Relaxed surfaces of Ti5Ge4 (Pnma)

Miller indices refer to the conventional cell with roughly a = 6.7 Å, b = 12.8 Å, c = 6.8 Å. A slab's termination, or an adsorbate's site, needn't be the most stable one. Unless it was free, the lattice is the bulk crystal's, which may come from another functional.

A (101) slab with Cl added as an adsorbate (1 Cl, 32 Ge and 40 Ti atoms), relaxed in RPBE with the first 36 atoms held:
73
Lattice="9.6033 0 0 0 12.9629 0 0 0 24.9154" pbc="T T F"
Ge 1.597 3.241 6.207
Ge 7.44 3.241 7.089
Ge 4.855 3.241 7.161
Ti 9.444 1.68 7.431
Ti 9.444 4.802 7.431
Ge 5.299 7.133 7.457
Ge 5.299 12.311 7.457
Ti 3.089 1.341 7.573
Ti 3.089 5.14 7.573
Ge 1.055 7.099 7.581
Ge 1.055 12.346 7.581
Ti 7.889 7.429 7.683
Ti 7.889 12.016 7.683
Ti 5.551 9.722 7.855
Ti 0.83 9.722 7.956
Ti 6.218 1.534 8.709
Ge 1.532 3.241 8.749
Ti 6.218 4.948 8.709
Ti 3.179 8.11 8.685
Ti 3.179 11.335 8.685
Ge 7.961 9.722 8.835
Ge 8.443 0.613 9.682
Ti 3.93 3.241 9.736
Ti 8.693 3.241 9.714
Ge 8.443 5.868 9.682
Ge 3.996 0.502 9.959
Ge 3.996 5.979 9.959
Ti 6.42 7.757 10.225
Ti 0.017 8.089 10.234
Ti 0.017 11.356 10.234
Ti 6.42 11.688 10.225
Ge 4.603 9.722 10.293
Ge 2.011 9.722 10.366
Ti 1.448 1.269 10.505
Ti 1.448 5.212 10.505
Ge 6.351 3.241 10.855
Ge 7.98 9.722 11.547
Ti 3.265 7.716 11.936
Ti 3.265 11.728 11.935
Ge 2.717 3.24 12.045
Ge 0.126 3.24 12.129
Ti 7.911 1.267 12.183
Ti 4.722 1.621 12.16
Ti 4.722 4.859 12.16
Ti 7.911 5.214 12.183
Ge 0.701 6.976 12.46
Ge 0.701 12.468 12.46
Ge 5.873 7.093 12.733
Ti 0.799 9.722 12.673
Ti 5.641 9.722 12.711
Ge 5.873 12.351 12.734
Ge 6.391 3.24 13.594
Ti 1.57 1.612 13.73
Ti 1.569 4.869 13.73
Ti 8.087 8.039 13.687
Ge 3.197 9.722 13.657
Ti 8.087 11.405 13.687
Ti 3.885 3.24 14.481
Ti 8.826 3.24 14.602
Ge 3.732 0.535 14.678
Ti 6.455 0.959 14.728
Ti 6.455 5.521 14.728
Ge 3.732 5.945 14.676
Ti 1.629 7.819 14.822
Ti 1.629 11.625 14.822
Ge 9.008 0.595 14.908
Ge 9.008 5.885 14.908
Ti 4.911 8.207 15.014
Ti 4.91 11.236 15.014
Ge 9.486 9.722 15.246
Ge 6.923 9.722 15.36
Cl 1.571 3.241 15.715
Ge 3.114 9.721 16.21

A (101) slab with Cl added as an adsorbate (1 Cl, 32 Ge and 40 Ti atoms), relaxed in RPBE with the first 36 atoms held:
73
Lattice="9.6033 0 0 0 12.9629 0 0 0 24.9154" pbc="T T F"
Ge 1.597 3.241 6.207
Ge 7.44 3.241 7.089
Ge 4.855 3.241 7.161
Ti 9.444 1.68 7.431
Ti 9.444 4.802 7.431
Ge 5.299 7.133 7.457
Ge 5.299 12.311 7.457
Ti 3.089 1.341 7.573
Ti 3.089 5.14 7.573
Ge 1.055 7.099 7.581
Ge 1.055 12.346 7.581
Ti 7.889 7.429 7.683
Ti 7.889 12.016 7.683
Ti 5.551 9.722 7.855
Ti 0.83 9.722 7.956
Ti 6.218 1.534 8.709
Ge 1.532 3.241 8.749
Ti 6.218 4.948 8.709
Ti 3.179 8.11 8.685
Ti 3.179 11.335 8.685
Ge 7.961 9.722 8.835
Ge 8.443 0.613 9.682
Ti 3.93 3.241 9.736
Ti 8.693 3.241 9.714
Ge 8.443 5.868 9.682
Ge 3.996 0.502 9.959
Ge 3.996 5.979 9.959
Ti 6.42 7.757 10.225
Ti 0.017 8.089 10.234
Ti 0.017 11.356 10.234
Ti 6.42 11.688 10.225
Ge 4.603 9.722 10.293
Ge 2.011 9.722 10.366
Ti 1.448 1.269 10.505
Ti 1.448 5.212 10.505
Ge 6.351 3.241 10.855
Ge 7.987 9.722 11.571
Ti 3.295 7.737 11.939
Ti 3.295 11.707 11.939
Ge 0.113 3.241 12.123
Ge 2.721 3.241 12.077
Ti 7.947 1.238 12.17
Ti 4.704 1.597 12.162
Ti 4.704 4.884 12.162
Ti 7.947 5.243 12.17
Ge 0.731 6.985 12.461
Ge 0.731 12.46 12.461
Ti 0.816 9.722 12.688
Ti 5.65 9.722 12.721
Ge 5.919 7.056 12.789
Ge 5.919 12.388 12.789
Ge 6.435 3.241 13.372
Ti 1.512 1.645 13.741
Ti 1.512 4.837 13.741
Ti 8.123 8.024 13.725
Ge 3.216 9.722 13.685
Ti 8.123 11.42 13.725
Ti 4.013 3.241 14.491
Ti 8.748 3.241 14.567
Ge 3.657 0.576 14.713
Ge 3.657 5.905 14.713
Ti 6.387 1.127 14.833
Ti 6.387 5.354 14.833
Ti 1.642 7.827 14.846
Ti 1.642 11.618 14.846
Ge 8.989 0.653 14.958
Ge 8.989 5.829 14.958
Ti 4.915 8.165 15.014
Ti 4.915 11.28 15.014
Ge 9.488 9.722 15.266
Ge 6.909 9.722 15.352
Ge 3.149 9.722 16.227
Cl 5.745 3.241 16.482

A (101) slab (32 Ge and 40 Ti atoms), relaxed in RPBE with the first 36 atoms held:
72
Lattice="9.6033 0 0 0 12.9629 0 0 0 24.9154" pbc="T T F"
Ge 1.597 3.241 6.207
Ge 7.44 3.241 7.089
Ge 4.855 3.241 7.161
Ti 9.444 1.68 7.431
Ti 9.444 4.802 7.431
Ge 5.299 7.133 7.457
Ge 5.299 12.311 7.457
Ti 3.089 1.341 7.573
Ti 3.089 5.14 7.573
Ge 1.055 7.099 7.581
Ge 1.055 12.346 7.581
Ti 7.889 7.429 7.683
Ti 7.889 12.016 7.683
Ti 5.551 9.722 7.855
Ti 0.83 9.722 7.956
Ti 6.218 1.534 8.709
Ge 1.532 3.241 8.749
Ti 6.218 4.948 8.709
Ti 3.179 8.11 8.685
Ti 3.179 11.335 8.685
Ge 7.961 9.722 8.835
Ge 8.443 0.613 9.682
Ti 3.93 3.241 9.736
Ti 8.693 3.241 9.714
Ge 8.443 5.868 9.682
Ge 3.996 0.502 9.959
Ge 3.996 5.979 9.959
Ti 6.42 7.757 10.225
Ti 0.017 8.089 10.234
Ti 0.017 11.356 10.234
Ti 6.42 11.688 10.225
Ge 4.603 9.722 10.293
Ge 2.011 9.722 10.366
Ti 1.448 1.269 10.505
Ti 1.448 5.212 10.505
Ge 6.351 3.241 10.855
Ge 7.985 9.722 11.56
Ti 3.284 7.752 11.905
Ti 3.283 11.692 11.912
Ge 2.721 3.24 12.05
Ge 0.129 3.242 12.122
Ti 7.915 1.275 12.189
Ti 4.718 1.606 12.182
Ti 4.716 4.874 12.181
Ti 7.913 5.206 12.189
Ge 0.736 6.982 12.458
Ge 0.735 12.461 12.458
Ge 5.889 7.095 12.732
Ti 0.803 9.721 12.679
Ti 5.644 9.723 12.702
Ge 5.892 12.348 12.733
Ge 6.375 3.241 13.583
Ti 1.552 1.63 13.732
Ti 1.553 4.851 13.733
Ti 8.114 8.019 13.707
Ge 3.202 9.717 13.666
Ti 8.118 11.427 13.701
Ti 3.9 3.236 14.461
Ti 8.785 3.247 14.559
Ti 6.438 0.947 14.732
Ti 6.448 5.534 14.729
Ge 3.674 0.613 14.831
Ge 3.681 5.86 14.844
Ti 1.638 7.822 14.846
Ti 1.648 11.619 14.84
Ge 9.03 0.654 14.953
Ge 9.036 5.835 14.954
Ti 4.895 8.159 14.986
Ti 4.89 11.28 14.986
Ge 6.895 9.726 15.328
Ge 9.479 9.723 15.258
Ge 3.136 9.717 16.207

A (010) slab with N added as an adsorbate (16 Ge, 1 N and 20 Ti atoms), relaxed in RPBE with the first 18 atoms held:
37
Lattice="6.7418 0 0 0 6.839 0 0 0 26.6291" pbc="T T F"
Ge 1.29 0.029 6.106
Ge 4.661 3.391 6.106
Ti 5.81 1.129 7.024
Ti 2.439 2.29 7.024
Ti 0.078 4.682 7.026
Ti 3.449 5.577 7.026
Ge 3.721 0.848 8.732
Ge 0.35 2.572 8.732
Ti 1.211 0.009 8.872
Ti 4.582 3.411 8.872
Ge 2.134 4.386 8.873
Ge 5.505 5.872 8.873
Ti 5.759 1.186 10.433
Ti 2.388 2.233 10.433
Ti 0.108 4.618 10.815
Ti 3.479 5.64 10.815
Ge 1.299 0.223 11.561
Ge 4.67 3.197 11.561
Ge 2.083 3.668 12.563
Ge 5.481 6.604 12.572
Ti 3.25 1.176 13.224
Ti 6.691 2.203 13.285
Ti 4.358 4.624 13.703
Ti 1.046 5.684 13.741
Ge 4.602 2.384 15.1
Ge 1.287 0.991 15.329
Ti 2.208 3.434 15.275
Ge 6.401 4.216 15.347
Ti 5.58 6.824 15.287
Ge 3.097 6.02 15.479
Ti 0.967 5.665 17.07
Ti 6.501 2.144 17.234
Ti 4.333 4.348 17.231
Ti 3.597 1.451 17.326
N 4.902 2.745 18.047
Ge 1.911 3.471 18.039
Ge 5.549 6.572 18.07

A (010) slab (16 Ge and 20 Ti atoms), relaxed in RPBE with the first 18 atoms held:
36
Lattice="6.7418 0 0 0 6.839 0 0 0 26.6291" pbc="T T F"
Ge 1.29 0.029 6.106
Ge 4.661 3.391 6.106
Ti 5.81 1.129 7.024
Ti 2.439 2.29 7.024
Ti 0.078 4.682 7.026
Ti 3.449 5.577 7.026
Ge 3.721 0.848 8.732
Ge 0.35 2.572 8.732
Ti 1.211 0.009 8.872
Ti 4.582 3.411 8.872
Ge 2.134 4.386 8.873
Ge 5.505 5.872 8.873
Ti 5.759 1.186 10.433
Ti 2.388 2.233 10.433
Ti 0.108 4.618 10.815
Ti 3.479 5.64 10.815
Ge 1.299 0.223 11.561
Ge 4.67 3.197 11.561
Ge 2.07 3.643 12.568
Ge 5.441 6.617 12.569
Ti 3.26 1.2 13.315
Ti 6.632 2.219 13.314
Ti 4.352 4.605 13.698
Ti 0.98 5.654 13.698
Ge 1.232 0.967 15.26
Ge 4.604 2.452 15.26
Ti 2.157 3.429 15.256
Ti 5.528 6.829 15.257
Ge 6.388 4.266 15.398
Ge 3.017 5.992 15.397
Ti 3.288 1.261 17.106
Ti 6.66 2.159 17.107
Ti 4.298 4.551 17.104
Ti 0.927 5.708 17.105
Ge 2.078 3.449 18.026
Ge 5.448 6.81 18.025

A (101) slab with N added as an adsorbate (32 Ge, 1 N and 40 Ti atoms), relaxed in RPBE with the first 36 atoms held:
73
Lattice="9.6033 0 0 0 12.9629 0 0 0 24.9154" pbc="T T F"
Ge 1.597 3.241 6.207
Ge 7.44 3.241 7.089
Ge 4.855 3.241 7.161
Ti 9.444 1.68 7.431
Ti 9.444 4.802 7.431
Ge 5.299 7.133 7.457
Ge 5.299 12.311 7.457
Ti 3.089 1.341 7.573
Ti 3.089 5.14 7.573
Ge 1.055 7.099 7.581
Ge 1.055 12.346 7.581
Ti 7.889 7.429 7.683
Ti 7.889 12.016 7.683
Ti 5.551 9.722 7.855
Ti 0.83 9.722 7.956
Ti 6.218 1.534 8.709
Ge 1.532 3.241 8.749
Ti 6.218 4.948 8.709
Ti 3.179 8.11 8.685
Ti 3.179 11.335 8.685
Ge 7.961 9.722 8.835
Ge 8.443 0.613 9.682
Ti 3.93 3.241 9.736
Ti 8.693 3.241 9.714
Ge 8.443 5.868 9.682
Ge 3.996 0.502 9.959
Ge 3.996 5.979 9.959
Ti 6.42 7.757 10.225
Ti 0.017 8.089 10.234
Ti 0.017 11.356 10.234
Ti 6.42 11.688 10.225
Ge 4.603 9.722 10.293
Ge 2.011 9.722 10.366
Ti 1.448 1.269 10.505
Ti 1.448 5.212 10.505
Ge 6.351 3.241 10.855
Ge 7.981 9.722 11.543
Ti 3.271 7.719 11.937
Ti 3.271 11.725 11.937
Ge 2.716 3.241 11.983
Ge 0.098 3.241 12.098
Ti 7.886 1.259 12.197
Ti 4.724 1.642 12.187
Ti 4.724 4.84 12.187
Ti 7.886 5.222 12.197
Ge 0.702 7.004 12.457
Ge 0.702 12.441 12.457
Ge 5.865 7.089 12.727
Ti 0.804 9.722 12.674
Ti 5.646 9.722 12.709
Ge 5.865 12.355 12.727
Ti 1.589 1.599 13.723
Ge 6.418 3.241 13.739
Ti 1.589 4.882 13.722
Ti 8.081 8.041 13.676
Ge 3.209 9.722 13.657
Ti 8.081 11.403 13.676
Ti 3.646 3.241 14.584
Ge 3.753 0.534 14.691
Ti 6.478 0.914 14.747
Ti 9.179 3.241 14.699
Ti 6.478 5.567 14.747
Ge 3.753 5.948 14.69
Ti 1.651 7.859 14.828
Ti 1.651 11.585 14.828
Ge 9.043 0.579 14.897
N 1.617 3.241 14.866
Ge 9.043 5.903 14.897
Ti 4.923 8.212 15.013
Ti 4.923 11.232 15.012
Ge 9.478 9.722 15.239
Ge 6.934 9.722 15.364
Ge 3.141 9.722 16.222

A (101) slab with N added as an adsorbate (32 Ge, 1 N and 40 Ti atoms), relaxed in RPBE with the first 36 atoms held:
73
Lattice="9.6033 0 0 0 12.9629 0 0 0 24.9154" pbc="T T F"
Ge 1.597 3.241 6.207
Ge 7.44 3.241 7.089
Ge 4.855 3.241 7.161
Ti 9.444 1.68 7.431
Ti 9.444 4.802 7.431
Ge 5.299 7.133 7.457
Ge 5.299 12.311 7.457
Ti 3.089 1.341 7.573
Ti 3.089 5.14 7.573
Ge 1.055 7.099 7.581
Ge 1.055 12.346 7.581
Ti 7.889 7.429 7.683
Ti 7.889 12.016 7.683
Ti 5.551 9.722 7.855
Ti 0.83 9.722 7.956
Ti 6.218 1.534 8.709
Ge 1.532 3.241 8.749
Ti 6.218 4.948 8.709
Ti 3.179 8.11 8.685
Ti 3.179 11.335 8.685
Ge 7.961 9.722 8.835
Ge 8.443 0.613 9.682
Ti 3.93 3.241 9.736
Ti 8.693 3.241 9.714
Ge 8.443 5.868 9.682
Ge 3.996 0.502 9.959
Ge 3.996 5.979 9.959
Ti 6.42 7.757 10.225
Ti 0.017 8.089 10.234
Ti 0.017 11.356 10.234
Ti 6.42 11.688 10.225
Ge 4.603 9.722 10.293
Ge 2.011 9.722 10.366
Ti 1.448 1.269 10.505
Ti 1.448 5.212 10.505
Ge 6.351 3.241 10.855
Ge 7.987 9.722 11.575
Ti 3.306 7.748 11.933
Ti 3.306 11.696 11.933
Ge 2.726 3.241 12.121
Ti 7.954 1.23 12.195
Ti 4.703 1.579 12.173
Ge 0.12 3.241 12.184
Ti 4.703 4.902 12.173
Ti 7.954 5.252 12.195
Ge 0.75 6.977 12.466
Ge 0.75 12.467 12.466
Ti 0.817 9.722 12.688
Ti 5.648 9.722 12.729
Ge 5.925 7.059 12.817
Ge 5.925 12.386 12.817
Ge 6.438 3.241 13.233
Ti 8.15 8.019 13.73
Ge 3.209 9.722 13.689
Ti 8.15 11.426 13.73
Ti 1.524 1.628 13.798
Ti 1.524 4.854 13.798
Ti 4.202 3.241 14.558
Ti 8.559 3.241 14.648
Ge 3.709 0.629 14.821
Ge 3.709 5.853 14.821
Ti 1.654 7.808 14.848
Ti 1.654 11.637 14.848
Ti 6.391 1.231 14.866
Ti 6.391 5.251 14.866
Ge 8.98 0.672 15.001
Ge 8.98 5.81 15.001
Ti 4.89 8.191 15.038
Ti 4.89 11.253 15.038
N 6.326 3.241 15.305
Ge 9.507 9.722 15.275
Ge 6.916 9.722 15.351
Ge 3.122 9.722 16.245

A (010) slab with H added as an adsorbate (16 Ge, 1 H and 20 Ti atoms), relaxed in RPBE with the first 24 atoms held:
37
Lattice="6.7418 0 0 0 6.839 0 0 0 26.6291" pbc="T T F"
Ge 1.29 0.029 6.106
Ge 4.661 3.391 6.106
Ti 5.81 1.129 7.024
Ti 2.44 2.29 7.024
Ti 0.078 4.682 7.026
Ti 3.449 5.577 7.026
Ge 3.721 0.848 8.732
Ge 0.35 2.572 8.732
Ti 1.211 0.009 8.872
Ti 4.582 3.411 8.872
Ge 2.134 4.386 8.873
Ge 5.505 5.872 8.873
Ti 5.759 1.186 10.433
Ti 2.388 2.233 10.433
Ti 0.108 4.618 10.815
Ti 3.479 5.64 10.815
Ge 1.299 0.223 11.561
Ge 4.67 3.197 11.561
Ge 2.072 3.642 12.568
Ge 5.443 6.616 12.568
Ti 3.263 1.199 13.314
Ti 6.634 2.221 13.314
Ti 4.354 4.606 13.697
Ti 0.983 5.653 13.697
Ge 1.24 0.983 15.17
Ti 5.542 0.001 15.262
Ge 4.614 2.455 15.299
Ti 2.16 3.431 15.262
Ge 6.405 4.272 15.432
Ge 3.021 6.007 15.392
Ti 3.194 1.262 17.136
Ti 0.013 2.09 17.127
Ti 4.309 4.562 17.096
Ti 0.938 5.822 17.139
H 1.461 0.706 17.88
Ge 2.08 3.555 18.01
Ge 5.367 6.817 18.012
